Relaxed point defects in Ag2InAlTe4 (I-4)

Each is one defect in a periodic cell, named by the atoms that it adds and removes. Nearby atoms may have rearranged, and its site needn't be the most stable one. Unless it was free, the lattice is the bulk crystal's, which may come from another functional.

One Ag vacancy (Ag31Al16In16Te64, charge -1), relaxed in r2SCAN:
127
Lattice="0 -12.8946 -12.4654 -12.8946 0 -12.4654 12.8946 0 -12.4654" pbc="T T T"
Al 3.207 -12.864 -34.238
Te 1.583 -11.281 -32.943
In 0.052 -12.864 -31.224
In 6.438 -12.892 -31.154
Ag 3.149 -9.741 -31.241
Te -1.543 -11.203 -29.571
Te 4.878 -11.179 -29.555
Te 1.543 -8.138 -29.574
Ag -3.207 -12.883 -28.058
Ag 3.221 -12.888 -28.054
Al 0.001 -9.671 -28.087
Ag 3.203 -6.459 -28.059
Ag -9.682 -12.878 -28.013
Ag 9.675 -12.892 -28.013
Al 6.446 -9.677 -28.046
Te -4.912 -11.224 -26.567
Te 1.522 -11.216 -26.573
Te -1.521 -8.124 -26.576
Te 4.913 -8.119 -26.567
Te 1.531 -4.771 -26.565
Te 7.98 -11.21 -26.543
Ag -6.451 -12.887 -24.925
In -3.22 -9.665 -24.938
In 3.222 -9.676 -24.935
In 9.703 -9.718 -24.855
Ag 6.449 -6.455 -24.925
Ag -6.442 -6.449 -24.931
Ag 0.003 -6.45 -24.935
In 3.211 -3.212 -24.916
Ag 12.829 -12.811 -24.835
Te -8.12 -11.372 -23.302
Te -1.671 -11.364 -23.306
Te 4.779 -11.361 -23.299
Te -4.777 -7.982 -23.3
Te 1.672 -7.98 -23.302
Te 8.118 -7.969 -23.299
Te -1.666 -4.917 -23.305
Te 4.774 -4.92 -23.304
Te 1.673 -1.511 -23.298
Te 11.281 -11.258 -23.143
Al -3.227 -12.892 -21.813
Al 9.703 -12.885 -21.849
Ag -6.467 -9.669 -21.8
Ag -0.002 -9.672 -21.802
Ag 6.468 -9.676 -21.796
Al 3.227 -6.45 -21.811
Al 9.687 -6.477 -21.772
Al -3.222 -6.446 -21.82
Ag -6.45 -3.224 -21.803
Ag 0.004 -3.208 -21.807
Ag 6.444 -3.222 -21.806
Te 11.315 -8.059 -20.48
Te 8.168 -11.35 -20.324
Te -4.754 -11.343 -20.324
Te 1.698 -11.346 -20.324
Te -8.163 -7.993 -20.329
Te -1.696 -7.997 -20.323
Te 4.756 -7.999 -20.322
Te -4.75 -4.904 -20.325
Te 1.695 -4.899 -20.327
Te 8.142 -4.894 -20.323
Te -1.701 -1.554 -20.319
Te 4.752 -1.551 -20.321
Ag 9.753 -9.599 -18.777
In 12.844 -6.474 -18.761
In -0.005 -12.889 -18.686
In 6.46 -12.882 -18.703
Ag -3.224 -9.672 -18.681
Ag 3.227 -9.671 -18.681
In -6.46 -6.461 -18.704
In 0.005 -6.451 -18.686
In 6.457 -6.447 -18.688
Ag -9.676 -3.226 -18.691
Ag -3.219 -3.229 -18.687
Ag 3.225 -3.229 -18.683
Ag 9.672 -3.219 -18.684
Te -1.552 -11.197 -17.053
Te 4.897 -11.205 -17.06
Te 8.018 -8.163 -17.093
Te -4.896 -8.139 -17.061
Te 1.551 -8.146 -17.054
Te -8 -4.756 -17.067
Te -1.556 -4.765 -17.057
Te 4.895 -4.761 -17.057
Te 11.351 -4.755 -17.076
Te -4.895 -1.694 -17.067
Te 1.545 -1.692 -17.077
Te 8.002 -1.684 -17.059
Al 6.451 -9.665 -15.583
Ag 9.67 -6.453 -15.59
Ag 3.216 -6.447 -15.55
Al -6.448 -3.226 -15.583
Al 0.005 -3.228 -15.582
Al 6.448 -3.222 -15.581
Al 0 -9.671 -15.546
Ag -3.215 -6.468 -15.544
Te 1.53 -11.21 -14.054
Te -1.528 -8.132 -14.053
Te 4.917 -8.13 -14.084
Te -4.919 -4.772 -14.093
Te 1.506 -4.789 -14.068
Te 7.985 -4.771 -14.1
Te -7.975 -1.678 -14.094
Te -1.53 -1.676 -14.101
Te 4.914 -1.671 -14.1
Te 11.392 -1.654 -14.067
In -3.213 -3.233 -12.452
In 3.223 -3.23 -12.467
In 9.675 -3.213 -12.465
Ag 0.002 -0.001 -12.468
Ag 6.45 0 -12.459
In 3.193 -9.619 -12.394
Ag 0.068 -6.523 -12.372
Te -1.675 -4.936 -10.835
Te 4.78 -4.915 -10.842
Te -4.776 -1.528 -10.838
Te 1.669 -1.532 -10.837
Te 8.117 -1.534 -10.836
Te 1.614 -8.083 -10.681
Al 3.195 -6.458 -9.39
Al 3.224 -0.002 -9.353
Ag -0.007 -3.239 -9.342
Te 1.703 -4.894 -7.86
Te -1.694 -1.548 -7.862
Te 4.75 -1.545 -7.857
Te 1.556 -1.685 -4.596
Al -0.005 -3.217 -3.115
